Relaxed structures from a DFT study of the asymmetric 77° grain boundary (-7 1 5)/(0 1 -2) in C54 TiSi2

They can include metastable forms and reference structures, such as a clean host or a free molecule. Learned potentials proposed many of the starting structures, and made any amorphous part.

A form of the boundary (200 Si and 100 Ti atoms), relaxed in r2SCAN:
300
Lattice="9.5689 0 -0.002 -3.4637 13.8684 -0.0082 0.0053 2.3543 31.9616" pbc="T T T"
Si 3.938 6.034 0.129
Ti -0.211 6.426 0.103
Si 7.003 5.004 0.295
Si 1.664 4.697 0.375
Si 4.7 3.65 0.524
Ti -0.702 3.294 0.595
Si 6.489 1.885 0.773
Ti 2.311 2.255 0.751
Si -0.066 0.849 0.93
Si 4.203 0.551 0.977
Si 3.746 13.367 1.11
Ti -1.642 13.031 1.192
Ti 1.351 11.971 1.335
Si 5.529 11.625 1.36
Si 3.232 10.246 1.536
Si -1.021 10.576 1.519
Si 6.275 9.251 1.68
Ti 0.849 8.847 1.806
Ti 3.879 7.792 1.949
Si -1.528 7.455 2.003
Si 5.747 6.028 2.164
Si 1.532 6.399 2.192
Si -0.761 5.092 2.419
Ti 3.408 4.678 2.488
Ti 6.458 3.643 2.622
Si 1.039 3.317 2.71
Si 4.085 2.235 2.836
Si 8.335 1.922 2.864
Ti 5.973 0.54 3.083
Si 1.76 0.931 3.075
Ti 5.508 13.375 3.248
Si 0.098 13.048 3.305
Si -2.15 11.708 3.438
Si 3.111 11.953 3.364
Ti 4.961 10.248 3.634
Si 0.807 10.657 3.62
Si 5.654 7.796 3.78
Ti -1.573 9.228 3.8
Si 2.546 8.824 3.853
Si 0.279 7.455 4.141
Si 3.365 6.439 4.321
Ti 7.531 6.169 4.41
Si 8.264 3.657 4.635
Si 5.162 4.675 4.584
Ti 1.026 5.047 4.616
Si 2.916 3.271 4.798
Si 5.965 2.29 4.9
Ti 0.534 1.968 5.08
Si 7.735 0.576 5.215
Ti 3.535 0.864 5.252
Si 1.973 13.023 5.309
Si -2.294 13.395 5.439
Si 6.71 10.556 5.543
Si 4.845 12.018 5.459
Si 4.328 8.724 5.729
Ti 2.577 10.576 5.697
Ti -0.44 11.663 5.693
Si 0.326 9.237 5.767
Si 6.773 8.188 5.885
Ti 2.113 7.479 6.288
Si 7.137 4.761 6.443
Si -0.243 6.278 6.496
Ti 5.011 6.302 6.591
Ti 4.789 3.283 6.845
Si 2.661 4.608 6.813
Si 0.278 3.957 6.958
Ti 7.735 2.345 7.109
Si 5.376 0.802 7.168
Si -1.43 9.69 7.397
Si -3.443 14.386 7.393
Ti 3.798 12.948 7.484
Si 4.091 10.311 7.637
Si 1.477 11.907 7.578
Si -0.453 13.655 7.614
Ti 6.54 11.844 7.754
Ti 7.402 7.189 7.996
Si 1.354 9.477 8.151
Si 3.054 6.431 8.353
Ti 1.826 2.292 8.569
Si 6.411 4.711 8.591
Si 5.887 9.253 8.595
Ti 0.633 6.9 8.902
Ti -0.469 11.414 9.002
Si 5.469 2.236 9.061
Si 7.437 0.929 9.231
Si 5.135 6.787 9.251
Si 0.122 4.198 9.435
Si -2.106 13.577 9.441
Si -0.954 8.832 9.593
Si 3.573 11.424 9.578
Ti 4.147 4.233 9.71
Ti 1.849 13.368 9.732
Ti 3.24 8.777 9.832
Si -0.246 1.86 10.147
Si 7.875 6.179 10.214
Si 6.746 10.91 10.194
Si 3.612 1.548 10.439
Si 1.426 10.692 10.47
Si 2.465 6.19 10.584
Ti 7.31 3.552 10.68
Ti 5.078 12.977 10.777
Ti 6.218 8.293 10.876
Si 1.893 3.491 11.007
Si 0.815 8.133 11.142
Si -0.403 12.751 11.138
Si 5.585 5.632 11.383
Si 6.699 0.925 11.537
Si 4.529 10.29 11.465
Ti 1.368 0.88 11.728
Ti 0.221 5.494 11.705
Ti -0.915 10.149 11.751
Si 4.897 3.049 11.978
Si 3.803 7.678 12.064
Si 2.609 12.277 12.059
Si -0.358 2.908 12.344
Si -1.474 7.529 12.351
Si -2.676 12.166 12.379
Ti 3.21 5.046 12.646
Ti 0.9 14.315 12.64
Ti 2.082 9.692 12.702
Si 7.387 4.873 12.967
Si 5.113 14.164 13.012
Si 6.277 9.54 13.063
Si 2.646 2.467 13.264
Si 1.496 7.073 13.303
Si 0.341 11.714 13.313
Ti 6.8 2.315 13.59
Ti 5.686 6.924 13.601
Ti 4.508 11.569 13.639
Si 0.83 4.448 13.946
Si -0.322 9.077 13.976
Si -1.466 13.701 13.971
Si 5.084 4.322 14.206
Si 3.943 8.949 14.245
Si 2.777 13.576 14.233
Ti 0.27 1.846 14.568
Ti -0.901 6.45 14.556
Ti -2.042 11.103 14.594
Si 4.407 1.684 14.887
Si 3.28 6.302 14.878
Si 2.122 10.946 14.914
Si 8.104 3.85 15.154
Si 6.941 8.476 15.2
Si 5.8 13.109 15.189
Ti 2.701 3.699 15.502
Ti 1.56 8.337 15.512
Ti 0.401 12.956 15.532
Si 7.431 1.238 15.826
Si 6.274 5.845 15.82
Si 5.131 10.477 15.852
Si 0.972 5.725 16.111
Si -0.17 10.357 16.143
Si -1.328 14.964 16.137
Ti 5.703 3.246 16.431
Ti 4.544 7.866 16.451
Ti 3.403 12.503 16.461
Si 0.304 3.093 16.774
Si -0.837 7.727 16.763
Si -2 12.352 16.809
Si 3.981 5.256 17.049
Si 2.824 9.9 17.085
Si 1.697 14.519 17.076
Ti 8.145 5.099 17.369
Ti 7.005 9.752 17.407
Ti 5.834 14.356 17.395
Si 3.326 2.626 17.73
Si 2.16 7.253 17.718
Si 1.02 11.88 17.757
Si 7.57 2.501 17.992
Si 6.426 7.125 17.987
Si 5.274 11.754 18.017
Ti 1.596 4.633 18.324
Ti 0.418 9.278 18.362
Ti -0.696 13.887 18.373
Si 5.763 4.488 18.65
Si 4.608 9.13 18.66
Si 3.458 13.735 18.7
Si -0.173 6.662 18.9
Si 0.991 2.038 18.951
Si -1.283 11.329 18.996
Ti 5.204 1.887 19.323
Ti 4.022 6.51 19.261
Ti 2.894 11.156 19.317
Si 8.78 4.036 19.584
Si 7.578 8.673 19.612
Si 6.461 13.294 19.619
Si 3.494 3.925 19.904
Si 2.301 8.524 19.899
Si 1.207 13.153 19.985
Ti 7.019 6.053 20.212
Ti 4.735 15.323 20.235
Ti 5.882 10.709 20.258
Si -0.596 15.277 20.427
Si 1.575 5.912 20.498
Si 0.519 10.571 20.581
Si 6.507 3.451 20.825
Si 5.289 8.069 20.821
Si 4.211 12.711 20.956
Ti -0.114 7.909 21.087
Ti 1.026 3.225 21.186
Ti -1.206 12.65 21.284
Si 3.639 10.012 21.379
Si 4.678 5.51 21.493
Si 2.492 14.655 21.524
Si -1.772 10.023 21.749
Si -0.642 5.293 21.769
Si 6.349 14.342 21.816
Ti 2.864 7.425 22.131
Ti 4.255 2.834 22.231
Ti 1.957 11.969 22.253
Si 2.531 4.778 22.385
Si 7.058 7.37 22.37
Si 8.21 2.625 22.522
Si 5.981 12.004 22.528
Si 0.969 9.415 22.712
Si -1.333 15.273 22.732
Si 0.635 13.966 22.902
Ti 6.573 4.788 22.961
Ti 5.471 9.302 23.061
Si 0.217 6.949 23.368
Si -0.307 11.491 23.372
Ti 4.278 13.91 23.394
Si 3.05 9.771 23.61
Si 4.75 6.725 23.812
Ti -1.298 9.013 23.967
Ti -0.436 4.358 24.209
Si 6.557 2.547 24.349
Si 2.012 5.891 24.326
Si 4.627 4.295 24.385
Ti 2.305 3.254 24.479
Si 9.547 1.817 24.57
Si 7.534 6.512 24.566
Si 0.727 15.4 24.795
Ti -1.632 13.857 24.855
Si 5.826 12.245 25.005
Si 3.443 11.595 25.15
Ti 1.315 12.919 25.118
Ti 1.093 9.9 25.372
Si 6.347 9.924 25.467
Si -1.033 11.441 25.52
Ti 3.991 8.723 25.675
Si -0.67 8.014 26.078
Si 5.778 6.965 26.196
Si 1.776 7.478 26.234
Ti 6.544 4.539 26.27
Ti 3.527 5.626 26.266
Si -0.606 5.646 26.42
Si 8.398 2.807 26.524
Si 1.258 4.184 26.504
Si 4.131 3.179 26.654
Ti 2.569 15.338 26.711
Si -1.631 15.626 26.749
Ti 5.57 14.234 26.883
Si 0.139 13.912 27.063
Si 3.188 12.931 27.165
Ti 5.078 11.155 27.347
Si -2.16 12.545 27.328
Si 0.942 11.527 27.379
Si 2.739 9.764 27.642
Ti -1.428 10.033 27.553
Si 5.825 8.747 27.822
Si 3.558 7.378 28.11
Ti 7.677 6.974 28.163
Si 0.45 8.406 28.183
Si 5.296 5.545 28.343
Ti 1.143 5.954 28.329
Si 8.254 4.495 28.525
Si 2.993 4.249 28.599
Ti 0.596 2.827 28.715
Si 6.006 3.154 28.658
Si 4.344 15.271 28.888
Ti 0.131 15.663 28.88
Si 2.019 13.967 29.127
Si -2.231 14.28 29.099
Ti -0.354 12.559 29.341
Si 5.065 12.885 29.253
Si 6.864 11.11 29.544
Ti 2.695 11.524 29.475
Si 4.571 9.803 29.771
Si 0.357 10.174 29.799
Ti 2.225 8.41 30.014
Si 7.632 8.747 29.96
Ti 5.254 7.355 30.157
Si -0.171 6.952 30.283
Si 7.125 5.626 30.444
Si 2.872 5.956 30.427
Ti 4.753 4.231 30.628
Si 0.575 4.577 30.603
Ti 7.745 3.171 30.772
Si 2.358 2.835 30.853
Si 6.17 15.353 31.033
Si 1.901 15.651 30.987
Ti 3.793 13.947 31.212
Si -0.385 14.317 31.19
Si 1.404 12.552 31.439
Ti 6.806 12.908 31.368
Si 4.44 11.505 31.588
Si -0.899 11.198 31.668
Si 2.166 10.168 31.834
Ti 6.315 9.776 31.86

A form of the boundary (200 Si and 100 Ti atoms), relaxed in r2SCAN:
300
Lattice="9.5689 0 0.0037 -3.4637 13.8684 -0.0109 0.3456 2.3592 31.9821" pbc="T T T"
Si 3.934 6.032 0.134
Ti -0.219 6.423 0.101
Si 6.996 5.008 0.298
Si 1.655 4.693 0.375
Si 4.701 3.653 0.521
Ti -0.718 3.294 0.6
Ti 2.31 2.247 0.745
Si 6.487 1.891 0.786
Si -0.075 0.846 0.941
Si 4.196 0.539 0.965
Si 3.746 13.377 1.118
Ti -1.64 13.023 1.18
Ti 1.352 11.972 1.332
Si 5.533 11.629 1.353
Si 3.24 10.255 1.53
Si -1.009 10.575 1.512
Si 6.289 9.249 1.683
Ti 0.856 8.842 1.808
Ti 3.89 7.805 1.941
Si -1.522 7.445 2.014
Si 5.755 6.04 2.175
Si 1.53 6.394 2.18
Si -0.782 5.081 2.45
Ti 3.416 4.682 2.471
Ti 6.446 3.647 2.644
Si 1.022 3.297 2.686
Si 4.092 2.236 2.794
Si 8.334 1.951 2.899
Ti 5.961 0.546 3.095
Si 1.761 0.921 3.057
Si 0.089 13.032 3.3
Ti 5.504 13.376 3.252
Si -2.154 11.694 3.425
Si 3.111 11.956 3.357
Ti 4.97 10.261 3.617
Si 0.824 10.649 3.61
Si 5.678 7.811 3.806
Si 2.566 8.848 3.847
Ti -1.549 9.222 3.798
Si 0.293 7.458 4.129
Si 3.372 6.506 4.244
Ti 7.533 6.154 4.489
Si 5.142 4.71 4.582
Ti 0.985 5.037 4.557
Si 2.867 3.244 4.672
Si 8.163 3.672 4.794
Si 5.916 2.302 4.94
Ti 0.513 1.926 5.072
Si 7.701 0.582 5.217
Ti 3.52 0.853 5.252
Si 1.977 13.003 5.302
Si -2.322 13.332 5.398
Si 6.707 10.521 5.547
Si 4.862 12.03 5.462
Si 4.419 8.795 5.724
Ti 2.612 10.57 5.705
Ti -0.431 11.607 5.655
Si 0.362 9.218 5.775
Si 6.866 8.193 5.926
Si 2.8 4.985 6.33
Ti 2.195 7.522 6.318
Si -0.118 6.256 6.484
Ti 5.053 6.423 6.529
Si 6.888 4.739 6.737
Si 0.466 3.788 6.825
Ti 4.601 3.272 6.871
Ti 7.679 2.344 7.117
Si 5.369 0.783 7.161
Si 2.116 1.808 7.205
Si -1.378 9.708 7.42
Si 6.017 14.353 7.401
Ti 3.806 12.958 7.505
Si -0.416 13.428 7.496
Si 4.207 10.336 7.628
Si 1.556 11.848 7.606
Ti 6.62 11.852 7.738
Ti 7.573 7.123 7.993
Si 1.486 9.434 8.177
Si 2.458 3.749 8.445
Si 3.234 6.286 8.371
Si 8.533 4.638 8.544
Si 5.975 9.212 8.615
Ti 0.831 6.886 8.928
Si 5.601 2.225 9.03
Ti -0.371 11.423 9.039
Si 5.359 6.71 9.23
Si 7.74 1.06 9.318
Ti 0.376 2.389 9.436
Si -2.032 13.639 9.424
Si -0.777 8.82 9.57
Si 3.692 11.42 9.59
Ti 1.98 13.39 9.728
Ti 3.406 8.755 9.826
Ti 4.459 4.234 9.912
Si 6.877 10.916 10.19
Si 8.006 6.217 10.32
Si 1.566 10.691 10.481
Si 3.865 1.661 10.623
Si 2.639 6.192 10.616
Ti 7.404 3.564 10.661
Ti 5.205 12.976 10.757
Ti 6.389 8.289 10.88
Si 2.14 3.452 11.014
Si 0.99 8.136 11.149
Si -0.255 12.775 11.158
Si 5.804 5.662 11.42
Si 6.882 0.975 11.54
Si 4.683 10.292 11.466
Ti 1.54 0.888 11.727
Ti 0.416 5.499 11.697
Ti -0.762 10.142 11.748
Si -0.188 2.857 12.149
Si 5.134 3.061 12.117
Si 3.982 7.69 12.077
Si 2.782 12.301 12.069
Si -1.291 7.557 12.392
Si -2.521 12.174 12.354
Ti 3.399 5.036 12.66
Ti 2.25 9.695 12.715
Ti 1.094 14.302 12.699
Si 7.607 4.846 12.978
Si 5.285 14.166 12.989
Si 6.436 9.545 13.07
Si 2.818 2.455 13.284
Si 1.67 7.068 13.31
Si 0.512 11.707 13.308
Ti 7.011 2.31 13.641
Ti 5.871 6.931 13.629
Ti 4.682 11.57 13.649
Si 0.99 4.402 13.899
Si -0.138 9.094 13.987
Si -1.299 13.709 13.957
Si 5.277 4.335 14.249
Si 4.12 8.961 14.26
Si 2.976 13.58 14.263
Ti 0.441 1.863 14.528
Ti -0.715 6.448 14.561
Ti -1.878 11.109 14.591
Si 4.6 1.696 14.912
Si 3.454 6.304 14.889
Si 2.297 10.952 14.922
Si 8.302 3.856 15.174
Si 7.117 8.487 15.215
Si 5.971 13.13 15.198
Ti 2.874 3.709 15.504
Ti 1.738 8.34 15.523
Ti 0.567 12.959 15.522
Si 6.476 5.849 15.841
Si 7.636 1.235 15.866
Si 5.302 10.493 15.879
Si 1.161 5.712 16.105
Si -0.013 10.357 16.142
Si -1.173 14.971 16.117
Ti 5.897 3.246 16.461
Ti 4.725 7.865 16.461
Ti 3.589 12.497 16.48
Si 0.493 3.076 16.786
Si -0.654 7.719 16.768
Si -1.839 12.35 16.81
Si 4.166 5.253 17.062
Si 3.01 9.901 17.095
Si 1.864 14.509 17.072
Ti 8.341 5.096 17.392
Ti 7.178 9.758 17.423
Ti 6.022 14.343 17.455
Si 3.487 2.625 17.721
Si 2.343 7.244 17.724
Si 1.186 11.871 17.735
Si 7.762 2.496 18.027
Si 6.602 7.111 17.997
Si 5.474 11.804 18.085
Ti 1.781 4.635 18.335
Ti -0.548 13.895 18.342
Ti 0.592 9.274 18.354
Si 5.951 4.499 18.675
Si 4.793 9.137 18.674
Si 3.645 13.751 18.7
Si 0.027 6.66 18.913
Si 1.178 2.039 18.995
Si -1.143 11.359 19.006
Ti 5.369 1.903 19.285
Ti 4.213 6.511 19.269
Ti 3.064 11.169 19.323
Si 8.984 4.031 19.63
Si 7.755 8.648 19.591
Si 6.651 13.349 19.835
Si 3.681 3.904 19.914
Si 2.481 8.516 19.906
Si 1.329 13.145 19.866
Ti 7.225 6.064 20.236
Ti 6.047 10.706 20.286
Ti 4.923 15.318 20.256
Si -0.419 15.231 20.444
Si 1.78 5.913 20.517
Si 0.659 10.543 20.564
Si 6.718 3.43 20.825
Si 5.473 8.07 20.835
Si 4.323 12.753 20.969
Ti 0.074 7.917 21.103
Ti 1.258 3.229 21.227
Ti -0.941 12.641 21.322
Si 3.825 10.013 21.367
Si 2.598 14.544 21.361
Si 4.897 5.515 21.503
Si -1.542 9.988 21.663
Si -0.414 5.29 21.794
Ti 2.004 11.972 22.072
Ti 3.057 7.45 22.158
Ti 4.483 2.815 22.255
Si 2.771 4.785 22.393
Si 7.24 7.385 22.413
Ti 6.087 13.816 22.548
Si 8.496 2.566 22.559
Si -1.277 15.146 22.665
Si 1.104 9.496 22.754
Ti 6.834 4.782 22.945
Si 0.862 13.981 22.953
Ti 5.633 9.32 23.055
Si 0.489 6.994 23.369
Si -2.07 11.567 23.44
Si 4.005 12.457 23.539
Si 3.229 9.919 23.613
Si 4.978 6.771 23.807
Ti -1.11 9.083 23.99
Ti -0.156 4.353 24.245
Si 4.907 4.357 24.378
Si 2.256 5.869 24.356
Si 6.88 2.777 24.488
Ti 2.657 3.248 24.479
Si 0.446 1.852 24.582
Si 7.841 6.497 24.564
Si 4.348 14.398 24.779
Si 1.094 15.422 24.822
Ti -1.216 13.861 24.867
Ti 1.863 12.934 25.112
Si -0.425 11.466 25.247
Si 5.997 12.418 25.159
Ti 1.41 9.783 25.455
Si 6.581 9.949 25.5
Ti 4.268 8.683 25.666
Si 3.663 11.221 25.654
Si -0.403 8.012 26.058
Si 6.101 6.988 26.209
Ti 6.894 4.598 26.329
Ti 3.851 5.636 26.279
Si 2.044 7.41 26.259
Si -0.244 5.684 26.436
Si 1.601 4.175 26.522
Si 8.785 2.874 26.585
Si 4.486 3.202 26.681
Ti 2.943 15.353 26.731
Si -1.238 15.623 26.767
Ti 5.95 14.279 26.912
Si 0.547 13.904 27.044
Si -1.7 12.534 27.19
Si 3.596 12.961 27.312
Ti 5.478 11.169 27.426
Si 1.321 11.496 27.401
Ti -1.07 10.051 27.495
Si 3.091 9.7 27.74
Si 6.17 8.748 27.854
Si 3.897 7.357 28.137
Ti 8.012 6.984 28.185
Si 0.785 8.394 28.177
Si 5.64 5.556 28.374
Ti 1.493 5.944 28.366
Si 3.352 4.249 28.627
Si 8.617 4.512 28.558
Ti 0.96 2.83 28.732
Si 6.374 3.174 28.684
Si 4.702 15.285 28.927
Ti 0.502 15.66 28.889
Si -1.87 14.254 29.084
Si 2.371 13.969 29.19
Ti 0.017 12.559 29.34
Si 5.442 12.909 29.298
Si 7.245 11.124 29.534
Ti 3.047 11.524 29.512
Si 4.933 9.812 29.804
Si 0.708 10.166 29.809
Ti 2.574 8.401 30.042
Si 7.986 8.761 29.969
Ti 5.607 7.364 30.175
Si 0.175 6.956 30.301
Si 7.473 5.631 30.471
Si 3.223 5.951 30.454
Si 0.931 4.577 30.631
Ti 5.111 4.233 30.652
Ti 8.104 3.183 30.804
Si 2.717 2.829 30.866
Si 6.538 15.36 31.042
Si 2.267 15.666 31.019
Ti 4.153 13.958 31.238
Si -0.024 14.314 31.198
Ti 7.181 12.912 31.384
Si 1.762 12.553 31.463
Si 4.808 11.513 31.609
Si -0.533 11.197 31.685
Si 2.529 10.174 31.85
Ti 6.682 9.783 31.883

A form of the boundary (200 Si and 100 Ti atoms), relaxed in r2SCAN:
300
Lattice="9.5689 0 -0.0093 -3.4637 13.8684 0.0037 0.2641 2.0246 31.9964" pbc="T T T"
Si 3.941 6.042 0.119
Ti -0.211 6.422 0.106
Si 6.999 5.003 0.293
Si 1.666 4.696 0.365
Si 4.711 3.657 0.499
Ti -0.707 3.29 0.591
Ti 2.306 2.247 0.748
Si 6.49 1.886 0.771
Si -0.068 0.846 0.931
Si 4.184 0.529 0.953
Si 3.745 13.37 1.118
Ti -1.641 13.033 1.198
Ti 1.341 11.976 1.348
Si 5.528 11.629 1.364
Si 3.233 10.251 1.538
Si -1.024 10.579 1.528
Si 6.279 9.251 1.682
Ti 0.85 8.849 1.809
Si -1.525 7.452 2.005
Ti 3.873 7.788 1.955
Si 5.757 6.043 2.166
Si 1.523 6.392 2.204
Si -0.761 5.082 2.429
Ti 3.422 4.7 2.455
Ti 6.446 3.646 2.632
Si 4.117 2.22 2.734
Si 1.022 3.305 2.693
Si 8.318 1.923 2.858
Ti 5.969 0.545 3.094
Si 1.743 0.933 3.094
Si 0.09 13.069 3.333
Ti 5.498 13.379 3.26
Si 3.099 11.958 3.368
Si -2.15 11.713 3.456
Ti 4.962 10.261 3.619
Si 0.816 10.661 3.629
Si 5.667 7.805 3.799
Ti -1.557 9.228 3.797
Si 2.55 8.817 3.872
Si 0.3 7.453 4.15
Ti 7.551 6.166 4.412
Si 3.322 6.413 4.369
Si 3.007 3.324 4.529
Si 5.168 4.731 4.595
Ti 0.986 4.989 4.609
Si 8.208 3.633 4.657
Si 5.9 2.314 4.939
Ti 0.507 1.961 5.128
Si 7.694 0.567 5.225
Ti 3.464 0.915 5.334
Si 1.929 13.027 5.308
Si 4.854 12.017 5.46
Si -2.33 13.376 5.46
Si 6.696 10.512 5.553
Si 4.387 8.784 5.687
Ti 2.584 10.591 5.691
Ti -0.453 11.637 5.694
Si 0.351 9.23 5.783
Si 6.868 8.169 5.9
Ti 2.171 7.536 6.349
Si 7.06 4.77 6.459
Si -0.174 6.319 6.469
Ti 5.057 6.449 6.531
Si 2.26 3.348 6.63
Ti 4.725 3.356 6.936
Si 0.031 3.983 7.046
Ti 7.624 2.333 7.095
Si 5.347 0.784 7.157
Si -1.433 9.626 7.42
Si 9.555 0.478 7.469
Ti 3.792 12.902 7.495
Si 4.122 10.238 7.627
Si 1.496 11.851 7.595
Si -0.51 13.486 7.624
Ti 6.539 11.763 7.783
Si 3.079 5.653 8.033
Ti 7.46 7.082 7.995
Si 1.422 9.35 8.179
Si 5.874 9.076 8.596
Si 6.469 4.639 8.659
Ti 2.075 1.974 8.754
Ti 0.77 6.711 8.877
Ti -0.39 11.26 9.027
Si 5.529 2.149 9.065
Si 5.065 6.63 9.247
Si 7.513 0.861 9.257
Si 0.23 4.002 9.458
Si -2.025 13.373 9.529
Si -0.837 8.677 9.573
Si 3.655 11.313 9.595
Ti 3.339 8.65 9.81
Ti 1.941 13.251 9.766
Ti 4.29 4.067 9.888
Si -0.114 1.685 10.156
Si 8.002 6.028 10.196
Si 6.83 10.737 10.193
Si 2.689 6.066 10.441
Si 1.518 10.543 10.482
Si 3.786 1.407 10.582
Ti 7.422 3.392 10.694
Ti 5.178 12.836 10.785
Ti 6.322 8.132 10.867
Si 2.015 3.326 11.059
Si 0.94 7.97 11.117
Si -0.292 12.59 11.171
Si 5.747 5.527 11.395
Si 4.633 10.141 11.464
Si 6.804 0.777 11.575
Ti 0.371 5.348 11.681
Ti -0.816 9.985 11.753
Ti -1.976 14.59 11.766
Si 5.054 2.904 12.068
Si 3.91 7.534 12.07
Si 2.717 12.127 12.086
Si -0.245 2.76 12.359
Si -1.355 7.369 12.352
Si -2.577 12.001 12.383
Ti 3.333 4.917 12.64
Ti 2.194 9.539 12.704
Ti 1.021 14.141 12.702
Si 7.512 4.725 12.981
Si 5.225 14.008 13.028
Si 6.384 9.378 13.067
Si 2.753 2.312 13.298
Si 1.622 6.927 13.293
Si 0.45 11.543 13.329
Ti 6.929 2.16 13.631
Ti 5.803 6.777 13.623
Ti 4.62 11.41 13.655
Si 0.95 4.302 13.948
Si -0.206 8.918 13.978
Si -1.357 13.538 13.993
Si 5.199 4.184 14.235
Si 4.059 8.796 14.255
Si 2.904 13.417 14.263
Ti 0.381 1.695 14.583
Ti -0.78 6.3 14.568
Ti -1.933 10.943 14.605
Si 4.533 1.539 14.912
Si 3.393 6.153 14.89
Si 2.238 10.781 14.928
Si 8.226 3.708 15.175
Si 7.059 8.325 15.214
Si 5.913 12.949 15.206
Ti 2.818 3.555 15.518
Ti 1.675 8.178 15.525
Ti 0.514 12.796 15.545
Si 6.401 5.702 15.843
Si 7.556 1.08 15.853
Si 5.242 10.32 15.873
Si 1.096 5.574 16.124
Si -1.218 14.814 16.143
Si -0.063 10.192 16.154
Ti 5.824 3.097 16.452
Ti 4.663 7.716 16.472
Ti 3.52 12.338 16.478
Si 0.425 2.944 16.791
Si -0.721 7.568 16.783
Si -1.888 12.186 16.821
Si 4.1 5.113 17.068
Si 2.945 9.741 17.106
Si 1.805 14.355 17.084
Ti 8.271 4.951 17.392
Ti 7.118 9.593 17.428
Ti 5.957 14.199 17.413
Si 3.434 2.477 17.734
Si 2.279 7.098 17.742
Si 1.139 11.709 17.762
Si 7.696 2.356 18.003
Si 6.544 6.976 18.018
Si 5.388 11.592 18.049
Ti 1.718 4.484 18.342
Ti 0.535 9.117 18.373
Ti -0.591 13.734 18.366
Si 5.889 4.351 18.668
Si 4.716 8.966 18.704
Si 3.585 13.582 18.698
Si -0.046 6.516 18.93
Si 1.113 1.886 18.969
Si -1.174 11.168 19.016
Ti 5.317 1.753 19.294
Ti 4.145 6.355 19.293
Ti 3.005 10.977 19.357
Si 8.915 3.893 19.613
Si 7.693 8.525 19.644
Si 6.583 13.134 19.638
Si 3.621 3.767 19.911
Si 2.428 8.36 19.927
Si 1.284 12.99 19.928
Ti 8.314 1.303 20.231
Ti 7.154 5.909 20.244
Ti 5.967 10.545 20.316
Si -0.466 15.117 20.421
Si 1.705 5.752 20.533
Si 0.591 10.367 20.601
Si 6.63 3.304 20.825
Si 5.398 7.924 20.879
Si 4.323 12.567 20.937
Ti 0.016 7.762 21.13
Ti 1.16 3.058 21.212
Ti -1.084 12.502 21.302
Si 2.552 14.486 21.415
Si 4.82 5.351 21.515
Si 3.649 9.828 21.555
Si -0.492 5.157 21.804
Si -1.664 9.866 21.8
Si 6.452 14.209 21.841
Ti 2.048 11.827 22.108
Ti 4.397 2.643 22.231
Ti 2.999 7.244 22.186
Si 2.683 4.581 22.401
Si 7.175 7.216 22.424
Si 8.363 2.521 22.468
Si 6.108 11.891 22.538
Si 1.273 9.264 22.749
Si -1.175 15.033 22.74
Si 0.809 13.745 22.932
Ti 6.728 4.634 22.97
Ti 5.568 9.183 23.119
Ti 4.264 13.92 23.242
Si -0.13 11.255 23.338
Si 0.464 6.818 23.401
Si 4.916 6.544 23.818
Ti -1.122 8.812 24.001
Si 3.259 10.241 23.963
Ti -0.201 4.131 24.214
Si 6.848 2.408 24.373
Si 4.842 4.043 24.401
Si 2.216 5.656 24.369
Ti 2.547 2.991 24.502
Si -3.217 15.416 24.528
Si 7.771 6.268 24.576
Si 0.991 15.11 24.839
Ti -1.286 13.561 24.902
Si 6.307 11.911 24.95
Ti 1.613 12.538 25.061
Si 4.078 12.545 25.366
Ti 1.281 9.444 25.466
Si 6.512 9.574 25.528
Si -0.722 11.124 25.537
Ti 4.168 8.358 25.648
Si -0.529 7.725 26.097
Si 5.987 6.664 26.214
Ti 6.791 4.257 26.303
Ti 3.754 5.303 26.305
Si 1.951 7.11 26.31
Si -0.358 5.382 26.444
Si 8.668 2.518 26.536
Si 1.484 3.877 26.536
Si 4.409 2.867 26.689
Ti 2.874 14.979 26.663
Si -1.356 15.326 26.771
Ti 5.831 13.933 26.869
Si 0.438 13.58 27.058
Si -1.87 12.261 27.34
Ti 5.352 10.905 27.388
Si 1.17 11.162 27.402
Si 3.331 12.569 27.467
Si 3.016 9.481 27.628
Ti -1.213 9.728 27.584
Si 6.038 8.441 27.846
Si 3.788 7.077 28.125
Ti 7.895 6.666 28.199
Si 0.671 8.089 28.198
Si 5.522 5.233 28.367
Ti 1.377 5.632 28.378
Si 8.488 4.181 28.54
Si 3.239 3.936 28.629
Ti 0.84 2.515 28.736
Si 6.248 2.825 28.664
Si 4.595 14.961 28.903
Ti 0.37 15.348 28.902
Si -1.98 13.971 29.139
Si 5.316 12.589 29.303
Si 2.221 13.674 29.263
Ti -0.108 12.247 29.364
Ti 2.916 11.194 29.541
Si 7.099 10.812 29.568
Si 4.815 9.501 29.792
Si 0.581 9.851 29.831
Ti 2.465 8.106 30.041
Si 7.863 8.442 29.991
Ti 5.488 7.045 30.188
Si 0.059 6.642 30.315
Si 7.362 5.315 30.468
Si 3.106 5.643 30.459
Ti 4.997 3.918 30.648
Si 0.81 4.264 30.633
Ti 7.979 2.861 30.798
Si 2.593 2.523 30.878
Si 2.154 15.365 31.044
Si 6.406 15.048 31.065
Ti 4.032 13.647 31.248
Si -0.152 14.008 31.226
Ti 7.045 12.604 31.406
Si 1.627 12.236 31.498
Si 4.672 11.198 31.632
Si -0.661 10.891 31.704
Ti 6.549 9.472 31.89
Si 2.397 9.851 31.878
